Relaxed crystal structures

Al(SO4)(OH) (C2/c), relaxed in r2SCAN+rVV10:
{"group": "C2/c", "cell": {"a": 7.106, "b": 6.988, "c": 6.998, "beta": 119.42}, "sites": [["Al", "4a", 0, 0, 0], ["H", "4e", 0, 0.2242, 0.25], ["S", "4e", 0, 0.6202, 0.25], ["O", "4e", 0, 0.0858, 0.25], ["O", "8f", -0.0019, 0.2586, 0.5765], ["O", "8f", 0.1885, 0.5067, 0.8435]]}

TaO2(OH) (Cc), relaxed in r2SCAN+rVV10:
{"group": "Ia", "cell": {"a": 7.632, "b": 4.832, "c": 5.464, "beta": 83.89}, "sites": [["Ta", "4a", 0.005, -0.0074, 0.024], ["O", "4a", 0.2563, 0.1698, 0.0129], ["O", "4a", -0.0614, 0.195, 0.3159], ["O", "4a", 0.0824, -0.1825, -0.3063], ["H", "4a", 0.247, 0.3711, 0.0333]]}

MoO3·H2O (P21), relaxed in r2SCAN+rVV10:
{"group": "P2_1", "cell": {"a": 5.234, "b": 5.052, "c": 5.985, "beta": 118.19}, "sites": [["Mo", "2a", 0.2836, 0.282, 0.0707], ["O", "2a", -0.0159, 0.4622, 0.0652], ["O", "2a", 0.4995, 0.5572, 0.0699], ["O", "2a", 0.465, 0.1706, 0.3754], ["O", "2a", 0.0252, 0.3634, -0.3682], ["H", "2a", 0.1022, 0.2555, -0.457], ["H", "2a", -0.1747, 0.2995, -0.4351]]}

TaO2(OH)·H2O (Pc), relaxed in r2SCAN+rVV10:
{"group": "Pc", "cell": {"a": 5.588, "b": 5.394, "c": 5.402, "beta": 60.54}, "sites": [["Ta", "2a", 0.021, 0.2542, 0.014], ["O", "2a", 0.0176, -0.0294, 0.2419], ["O", "2a", -0.0576, 0.5366, -0.1483], ["O", "2a", 0.4244, 0.2698, -0.1577], ["O", "2a", -0.4229, 0.2038, 0.2294], ["H", "2a", 0.5107, 0.2457, 0.0941], ["H", "2a", 0.5689, 0.3485, -0.3284], ["H", "2a", -0.4792, 0.0289, 0.2833]]}
